Relaxed structures: amorphous Hf52La30Al18 oxynitride with 19% N

A learned potential made each cell by melting and quenching, and DFT then relaxed it at 0 K.

A cell of the glass, with its volume free (Al7Hf20La11N12O49), relaxed in r2SCAN+rVV10:
99
Lattice="11.0222 0 0 0 11.0222 0 0 0 11.0222" pbc="T T T"
O 10.316 4.252 0.233
O 6.274 8.133 0.186
O 6.004 10.851 0.245
O 0.649 1.798 0.29
Hf 8.192 4.259 0.303
Hf 2.552 7.953 0.331
La 8.027 9.788 0.572
O 7.998 6.344 0.766
O 3.886 9.515 0.757
N 3.877 6.438 0.879
N 5.853 4.298 1.01
N 2.795 3.735 1.33
Hf 5.912 6.444 1.3
La 10.359 6.873 1.441
Hf 10.66 0.435 1.508
Hf 0.707 3.47 1.642
O 3.724 1.244 2.076
O 8.737 0.38 2.175
O 1.741 7.856 2.191
N 10.24 9.239 2.233
O 1.436 0.022 2.259
Hf 4.85 2.939 2.4
O 8.367 4.104 2.355
O 6.401 1.74 2.598
O 10.336 2.223 2.622
O 0.494 5.231 2.618
La 5.12 10.452 2.582
O 7.171 9.382 2.793
La 2.778 5.716 2.973
Hf 8.275 2.175 3.14
N 6.081 6.656 3.285
Hf 1.055 9.293 3.459
O 1.558 2.982 3.604
Hf 8.85 9.892 3.703
Hf 2.355 1.157 3.886
O 4.729 4.2 3.945
Hf 7.668 5.333 3.893
O 2.873 10.117 4.198
O 9.154 6.572 4.278
O 10.778 10.662 4.375
O 8.214 0.63 4.668
N 4.167 1.592 4.683
N 8.036 3.419 4.908
O 3.471 6.81 4.952
O 0.616 8.087 5.07
Hf 5.462 7.167 5.17
La 10.915 3.522 5.293
Al 4.321 3.258 5.381
O 6.829 5.824 5.638
O 1.234 1.23 5.712
O 8.959 9.247 5.688
O 5.94 8.986 5.825
O 2.909 4.164 6.096
Hf 9.655 7.218 6.188
Hf 7.811 1.879 6.258
La 4.336 10.841 6.279
Hf 10.346 10.977 6.34
Al 3.159 5.871 6.425
N 9.809 1.85 6.627
Al 1.419 8.175 6.624
O 10.331 5.402 6.741
O 5.178 3.259 6.974
O 6.553 0.35 7.085
O 4.72 6.392 7.115
O 2.628 9.317 7.136
O 1.832 6.608 7.217
Hf 7.469 9.394 7.263
Al 1.462 1.452 7.421
La 7.049 4.844 7.634
N 8.117 7.387 7.593
O 10.929 8.388 7.558
O 3.138 1.296 7.695
O 9.091 10.459 8.016
O 0.469 0.188 8.103
O 7.753 2.657 8.148
O 1.182 3.028 8.202
Hf 3.465 3.273 8.181
Al 4.375 6.493 8.85
Al 2.947 9.452 8.845
La 0.603 5.441 8.927
N 3.158 5.124 9.087
O 6.699 9.193 9.116
O 4.296 10.536 9.222
La 9.879 1.986 9.271
Hf 10.727 9.531 9.31
La 6.176 1.338 9.431
O 8.499 5.249 9.495
O 5.935 6.035 9.519
O 3.902 8.06 9.498
Hf 7.697 7.204 9.675
N 4.27 2.607 9.92
N 1.603 9.545 10.065
O 9.413 8.228 10.249
Al 5.211 9.386 10.373
O 9.956 10.941 10.637
O 0.951 6.81 10.727
O 8.107 2.342 10.775
Hf 4.002 4.475 10.948
La 2.822 0.801 10.992

A cell of the glass, with its volume free (Al7Hf19La12N11O50), relaxed in r2SCAN+rVV10:
99
Lattice="11.1063 0 0 0 11.1063 0 0 0 11.1063" pbc="T T T"
O 3.767 2.775 0.449
La 4.953 0.436 0.534
O 7.128 5.088 0.647
N 6.88 2.148 0.663
Hf 5.594 3.771 0.697
La 9.301 4.08 0.723
La 1.982 5.038 0.826
Hf 11.013 0.759 1.038
N 6.152 7.51 1.17
Hf 7.563 9.159 1.184
O 9.041 10.966 1.164
O 0.502 2.783 1.311
O 10.812 6.015 1.348
O 3.855 9.392 1.352
N 0.762 9.989 1.485
O 3.165 6.855 1.697
Al 6.711 5.943 2.213
O 6.31 10.528 2.475
N 5.323 4.529 2.621
N 9.091 8.486 2.581
Hf 2.546 10.316 2.645
Hf 4.532 7.839 2.664
N 3.577 0.928 2.847
O 9.396 3.055 2.947
O 8.302 5.491 2.869
O 2.166 3.947 2.959
La 8.119 1.187 3.08
Hf 9.946 6.689 3.113
N 10.856 0.826 3.267
Hf 0.353 2.86 3.288
Hf 3.961 3.048 3.284
Hf 10.732 9.636 3.254
O 6.219 6.909 3.67
O 0.367 7.765 3.908
O 5.77 2.012 3.962
O 10.921 4.785 4.048
O 4.088 9.432 4.006
Hf 5.206 0.016 4.055
O 1.456 10.115 4.269
O 3.73 6.877 4.435
La 1.772 5.754 4.8
Hf 5.215 5.584 4.891
La 8.84 4.346 5
O 1.442 2.192 5.089
N 3.869 3.983 5.098
O 6.857 10.577 5.067
O 9.236 6.797 5.19
O 9.988 10.204 5.205
O 7.933 2.13 5.304
La 7.494 8.278 5.284
Hf 0.535 0.395 5.475
Al 6.139 2.435 5.675
O 6.45 4.227 5.935
O 4.659 1.382 6.24
O 5.708 7.01 6.251
Hf 2.843 2.903 6.536
La 8.328 0.339 6.801
O 1.773 7.216 6.771
La 3.827 8.302 6.807
La 10.757 8.341 6.804
O 1.45 10.182 6.751
O 1.63 4.448 6.871
O 10.585 1.103 7.165
O 8.691 4.356 7.401
O 8.437 9.046 7.407
O 6.586 2.264 7.606
Al 7.018 3.993 7.64
Al 5.277 1.033 7.938
O 2.169 1.493 7.876
O 6.115 10.608 7.851
O 3.991 3.48 8.23
O 10.777 6.338 8.194
O 3.657 6.37 8.346
Hf 1.644 5.837 8.397
Al 9.701 5.04 8.632
Hf 1.678 10.601 8.676
O 6.335 5.041 8.82
Al 4.572 4.999 8.944
O 3.212 9.407 8.916
O 0.169 9.366 9.015
Hf 10.462 1.712 9.134
Hf 7.255 9.436 9.124
O 8.684 0.522 9.184
O 5.944 7.909 9.226
O 10.513 3.651 9.288
O 4.321 1.083 9.409
Hf 2.736 2.365 9.725
O 2.024 4.239 9.709
O 8.851 5.653 9.999
N 1.041 1.014 10.181
O 1.628 6.853 10.232
Hf 7.078 6.598 10.35
La 3.839 7.809 10.559
N 8.336 8.242 10.571
O 4.587 5.301 10.686
N 6.807 10.495 10.819
Al 8.046 0.832 10.922
La 10.731 8.034 10.887
O 9.586 1.867 11.022

A cell of the glass, with its volume free (Al7Hf20La11N12O49), relaxed in r2SCAN+rVV10:
99
Lattice="11.0925 0 0 0 11.0925 0 0 0 11.0925" pbc="T T T"
La 7.473 5.202 0.347
O 5.518 6.866 0.342
O 8.472 2.712 0.384
Hf 9.666 0.778 0.492
N 4.197 2.101 0.474
O 10.98 10.341 0.475
Hf 1.475 8.843 0.573
O 3.65 4.829 0.727
Al 3.802 6.544 1.066
Al 9.897 3.542 1.233
La 6.18 0.581 1.454
O 8.178 7.532 1.516
La 1.999 0.955 1.714
O 10.723 2.063 1.851
Al 4.491 3.526 1.864
O 0.042 7.857 1.923
O 5.879 4.825 2.064
N 9.055 4.836 2.128
Hf 6.065 7.287 2.294
O 8.756 0.338 2.389
O 2.219 9.348 2.376
N 5.876 9.302 2.372
O 4.001 0.274 2.792
N 4.064 7.193 2.765
O 5.542 2.46 2.939
O 2.958 3.252 2.852
Hf 9.54 6.643 2.871
Al 0.613 8.882 3.438
Hf 4.103 9.336 3.371
O 0.38 10.662 3.428
La 7.948 9.566 3.661
Hf 10.135 0.978 3.821
O 7.561 6.787 3.809
La 7.146 4.039 3.917
O 6.536 0.237 4.319
O 10.09 8.256 4.272
Hf 4.79 1.284 4.493
O 0.426 2.304 4.631
O 8.764 2.404 4.582
Hf 2.054 3.381 4.598
O 10.149 5.631 4.567
O 1.543 7.841 4.601
O 5.253 8.149 5.025
O 4.091 10.497 5.199
O 5.501 5.373 5.282
La 3.502 6.583 5.292
N 9.221 10.869 5.298
O 6.145 2.488 5.598
N 3.319 2.286 5.709
N 1.579 5.053 5.691
Hf 0.118 6.882 5.717
Hf 6.938 6.812 5.754
Hf 7.722 1.124 5.909
O 7.294 8.87 6.032
La 10.107 3.685 6.147
O 7.886 4.846 6.265
Hf 9.263 9.254 6.643
Hf 5.247 9.534 6.595
O 9.008 7.118 6.713
O 0.094 8.702 6.742
O 6.353 0.123 7.123
La 5.396 3.85 7.317
O 3.639 8.315 7.251
Hf 2.437 1.586 7.404
N 8.919 1.91 7.41
Al 1.834 4.877 7.627
O 0.705 0.358 7.662
O 0.54 6.215 7.741
O 6.361 6.498 7.716
O 1.037 3.108 7.782
O 3.572 5.377 7.791
O 3.37 10.966 8.115
Al 10.118 0.667 8.205
Hf 8.264 5.794 8.157
La 1.625 9.346 8.201
N 9.06 10.176 8.432
O 9.782 4.382 8.508
O 5.962 9.083 8.524
N 3.757 2.468 8.718
La 4.665 7.289 9.141
Hf 7.024 10.756 9.053
O 7.114 4.38 9.181
O 6.78 1.639 9.317
Hf 8.413 2.725 9.253
O 1.594 4.692 9.509
Al 0.365 3.073 9.655
Hf 10.959 5.953 9.682
N 10.219 1.667 9.77
N 8.995 6.579 9.88
Hf 3.906 0.645 9.996
O 0.39 7.911 10.112
Hf 3.133 3.5 10.364
O 5.464 10.717 10.49
O 1.623 2.271 10.684
La 9.254 8.689 10.819
O 2.495 10.473 10.82
O 10.735 4.268 10.944
O 2.874 7.517 11.023
O 8.071 10.778 10.962

A cell of the glass, with its volume free (Al6Hf20La11N11O49), relaxed in r2SCAN+rVV10:
97
Lattice="11.007 0 0 0 11.007 0 0 0 11.007" pbc="T T T"
La 7.129 8.639 0.226
Hf 9.429 3.311 0.432
O 0.751 5.655 0.533
O 3.39 0.529 0.575
Al 6.893 4.797 0.806
O 7.37 2.886 0.853
La 3.836 6.558 0.879
O 8.469 10.405 1.006
O 6.253 6.6 1.063
O 10.728 9.366 1.146
O 0.446 2.999 1.157
O 4.356 8.829 1.163
Hf 10.696 7.283 1.532
O 4.409 2.871 1.681
La 1.839 10.046 1.712
O 1.804 7.598 1.93
Al 4.116 1.192 2.001
Al 1.007 4.512 2.023
O 8.803 6.872 2.32
O 2.692 5.039 2.436
O 9.364 3.494 2.587
O 5.427 0.266 2.664
O 7.257 4.894 2.655
Hf 9.491 10.142 2.767
O 10.928 5.644 2.919
O 0.177 0.29 3.006
Hf 4.916 9.262 3.019
Al 9.123 5.233 3.054
La 6.846 2.514 3.189
Hf 6.771 6.894 3.152
N 7.047 8.966 3.155
O 8.669 0.944 3.34
O 2.972 1.327 3.313
O 10.724 8.501 3.377
N 4.66 7.063 3.453
Hf 10.474 2.088 3.598
O 1.051 3.446 3.607
Hf 2.589 7.062 3.748
O 2.916 9.189 3.741
Hf 3.202 3.403 3.82
N 5.126 3.638 4.556
O 9.031 5.349 4.798
O 9.266 10.009 4.919
Hf 7.253 10.362 4.883
O 2.946 5.302 4.984
O 5.114 9.632 5.127
O 6.664 1.197 5.232
O 6.594 6.833 5.274
Hf 10.885 8.79 5.343
La 3.102 0.108 5.376
O 1.267 7.21 5.364
O 10.25 2.605 5.461
La 0.409 4.853 5.536
Hf 4.911 5.314 5.594
O 2.657 2.57 5.686
Al 5.76 8.285 6.127
N 1.315 9.903 6.294
Hf 8.243 6.044 6.49
O 9.638 7.701 6.491
N 7.11 9.378 6.668
O 6.673 4.791 6.886
La 5.835 2.354 6.974
O 4.627 7.206 6.957
O 4.287 4.25 7.377
O 9.56 4.973 7.514
O 1.5 4.571 7.62
O 3.751 1.021 7.732
Hf 2.617 2.877 7.698
La 2.307 7.583 7.664
La 9.729 2.618 7.826
Hf 8.553 8.857 7.903
N 0.949 1.712 8.216
Hf 1.16 10.682 8.22
O 7.605 1.964 8.252
O 10.386 9.833 8.445
N 7.82 7.014 8.48
O 2.871 9.596 8.738
La 5.594 5.723 8.798
O 0.455 6.694 8.891
Hf 9.478 6.067 9.458
O 3.214 6.302 9.56
O 8.187 9.942 9.552
Hf 3.982 0.064 9.684
Hf 1.471 5.106 9.668
O 10.704 3.944 9.765
O 5.041 1.892 9.89
N 2.619 3.307 9.99
O 5.62 10.165 10.014
La 7.188 1.047 10.329
N 9.722 1.496 10.426
Hf 0.906 1.976 10.353
N 1.063 10.958 10.381
Hf 10.031 10.367 10.487
N 8.401 4.982 10.767
O 9.591 7.647 10.759
Al 4.252 3.134 10.879
O 5.318 4.573 10.858

A cell of the glass, with its volume free (Al7Hf20La11N12O49), relaxed in r2SCAN+rVV10:
99
Lattice="11.2684 0 0 0 11.2684 0 0 0 11.2684" pbc="T T T"
N 6.199 0.113 0.236
La 0.039 9.139 0.334
Hf 8.224 10.763 0.273
O 5.179 8.241 0.648
O 3.916 10.517 0.681
O 3.881 5.129 0.767
La 1.678 5.839 0.846
O 10.78 4.448 0.893
N 2.205 8.262 0.889
O 8.19 1.714 0.999
Al 6.372 1.858 1.051
La 0.646 1.936 1.244
Al 5.603 9.889 1.291
La 6.095 6.21 1.472
O 9.768 10.458 1.548
O 6.432 3.764 1.638
O 7.298 9.443 1.615
O 1.145 10.915 1.649
Hf 4.318 3.435 1.834
O 2.339 3.287 2.11
O 8.322 6.46 2.065
Hf 2.738 9.836 2.1
O 10.93 7.635 2.27
Hf 9.955 5.383 2.547
N 5.28 1.707 2.642
La 8.873 8.587 2.978
O 4.836 9.902 2.989
N 0.842 5.349 3.158
O 9.062 3.976 3.536
Al 4.616 0.365 3.636
Al 1.456 3.677 3.628
O 4.792 4.728 3.559
N 0.385 2.177 3.711
O 1.661 8.968 3.719
O 2.873 11.264 3.813
La 6.873 3.144 3.887
La 0.435 11.126 4.039
Hf 0.737 7.141 4.056
O 9.897 6.608 4.402
O 8.198 1.317 4.595
O 2.892 6.906 4.605
O 9.84 9.719 4.782
O 2.662 3.69 5.004
La 3.469 9.241 5.211
O 5.17 0.331 5.307
La 9.949 2.688 5.305
Hf 3.927 5.436 5.252
O 0.06 4.621 5.799
O 0.351 7.407 6.109
O 5.441 6.335 6.228
La 7.423 0.123 6.258
O 6.006 2.692 6.287
Hf 9.92 5.937 6.327
O 0.894 10.302 6.268
O 8.397 4.601 6.377
Hf 10.494 9.177 6.569
Hf 1.631 3.701 6.741
O 6.187 9.154 6.685
Hf 4.458 1.465 6.998
O 3.341 10.933 6.973
O 2.639 5.419 7.107
O 8.973 7.776 7.072
Al 7.307 3.452 7.254
O 8.446 2.064 7.418
O 2.847 8.443 7.357
O 9.529 10.798 7.362
Hf 6.573 7.358 7.509
N 0.147 2.489 7.602
N 3.04 2.619 7.989
Hf 1.605 6.993 8.084
Hf 4.727 9.849 8.111
Hf 1.69 10.155 8.179
O 10.824 5.87 8.274
Hf 10.021 1.134 8.438
O 6.349 4.385 8.375
N 5.401 0.489 8.487
N 0.222 8.666 8.576
O 5.343 8.018 8.898
O 7.902 6.627 8.974
O 0.58 0.261 9.137
Hf 9.664 7.667 9.238
Hf 1.48 2.196 9.312
La 4.132 4.683 9.621
N 3.301 10.055 9.557
Al 7.334 5.086 9.658
N 2.686 6.705 9.752
O 8.737 0.792 9.958
O 1.397 4.106 10.043
N 8.69 3.997 10.056
Hf 10.615 4.647 10.105
O 10.705 2.358 10.388
O 9.057 9.204 10.373
Hf 4.404 0.617 10.499
O 6.025 5.605 10.638
O 10.604 6.679 10.697
Hf 3.624 8.309 10.657
Al 8.896 2.374 10.805
O 2.495 1.464 10.873
O 4.933 2.524 11.232

A cell of the glass, with its volume free (Al7Hf19La12N11O50), relaxed in r2SCAN+rVV10:
99
Lattice="11.0805 0 0 0 11.0805 0 0 0 11.0805" pbc="T T T"
N 10.055 9.6 0.277
Hf 2.07 6.23 0.615
O 8.919 3.498 0.96
O 1.937 9.49 1.021
La 6.446 3.564 1.053
O 0.786 4.668 1.053
O 6.805 6.114 1.058
La 9.208 1.081 1.168
O 3.571 4.719 1.221
O 2.578 2.09 1.35
Al 5.978 10.508 1.559
Al 10.176 8.764 1.949
O 4.329 11.027 1.951
N 7.099 0.866 2.062
La 9.571 5.506 2.085
O 5.798 8.835 2.175
O 0.171 7.382 2.358
Hf 1.014 3.334 2.56
O 2.595 6.627 2.586
O 8.691 7.962 2.567
O 10.892 1.732 2.722
La 3.336 8.942 2.795
Hf 6.712 7.178 2.901
Hf 3.673 1.466 3.13
O 5.321 3.571 3.069
Hf 3.741 5.018 3.235
O 10.393 9.951 3.309
O 7.747 5.406 3.478
N 2.698 3.208 3.726
N 0.065 4.683 3.807
N 2.327 0.108 3.858
N 5.21 6.2 4.042
Hf 7.221 1.058 4.116
O 7.546 10.159 4.062
Hf 0.877 6.625 4.21
Hf 0.3 0.474 4.322
O 7.788 2.946 4.418
O 5.189 1.27 4.582
Hf 9.186 8.762 4.593
Hf 6.461 4.511 4.689
O 7.35 7.763 4.855
O 2.126 8.316 4.892
O 2.548 5.428 5.024
O 4.606 9.498 5.008
O 9.339 0.921 5.174
O 0.723 2.163 5.406
N 10.422 7.321 5.388
La 9.816 3.446 5.553
Hf 6.521 9.507 5.687
Hf 2.88 10.336 5.736
Hf 2.532 3.418 5.771
O 0.839 10.578 6.117
La 3.883 7.071 6.169
O 6.811 0.46 6.277
N 4.615 3.66 6.366
O 3.082 1.259 6.464
N 7.328 4.868 6.542
N 8.637 9.417 6.49
Hf 5.084 1.599 6.726
Hf 8.76 0.28 7.115
La 8.134 7 7.176
O 6.059 8.269 7.181
La 0.664 8.51 7.3
O 3.14 9.125 7.347
O 1.358 3.702 7.368
O 1.85 6.562 7.475
O 9.681 2.187 7.718
Hf 5.883 4.433 7.934
La 0.909 1.217 7.979
O 6.331 2.459 8.205
O 4.817 6.245 8.23
O 4.819 0.269 8.349
Al 1.382 5.135 8.366
O 10.143 10.663 8.474
O 9.888 7.886 8.741
O 10.736 5.267 8.824
O 7.57 10.759 8.825
La 5.007 8.842 9.107
O 7.394 5.259 9.333
La 9.077 3.65 9.538
O 1.476 10.161 9.5
Hf 8.937 9.46 9.595
Hf 6.215 0.989 9.696
O 2.17 1.984 9.739
Al 4.013 5.83 9.717
Al 10.502 6.664 9.831
O 7.353 8.069 9.79
N 2.379 5.029 9.89
O 4.963 4.339 9.987
O 7.867 1.853 10.443
O 0.808 7.444 10.546
Al 7.534 6.516 10.598
O 3.772 7.238 10.739
Hf 3.242 3.325 10.797
Al 0.773 9.242 10.816
La 3.083 0.154 10.923
O 4.894 1.999 10.925
O 9.255 6.278 10.931
O 5.691 10.411 10.86
